Relaxed surfaces of MnFe3Si4Th4 (P-42m)

Miller indices refer to the conventional cell with roughly a = 5.7 Å, c = 7.0 Å. A slab's termination, or an adsorbate's site, needn't be the most stable one. Unless it was free, the lattice is the bulk crystal's, which may come from another functional.

A (001) slab (6 Fe, 2 Mn, 8 Si and 8 Th atoms, net moment 0.1 μB), relaxed in r2SCAN:
24
Lattice="5.8191 0 0 0 5.8191 0 0 0 26.8843" pbc="T T F"
Th 1.449 1.449 7.986
Th 4.37 4.37 7.986
Si 4.366 1.453 8.834
Si 1.453 4.366 8.834
Mn 0 0 9.988
Fe 2.91 0 9.986
Fe 0 2.91 9.986
Fe 2.91 2.91 9.986
Si 1.449 1.449 11.169
Si 4.37 4.37 11.169
Th 4.36 1.459 12.061
Th 1.459 4.36 12.061
Th 1.459 1.459 14.823
Th 4.36 4.36 14.823
Si 4.37 1.449 15.715
Si 1.449 4.37 15.715
Mn 0 0 16.896
Fe 2.91 0 16.899
Fe 0 2.91 16.899
Fe 2.91 2.91 16.898
Si 1.453 1.453 18.051
Si 4.366 4.366 18.051
Th 4.37 1.449 18.899
Th 1.449 4.37 18.899
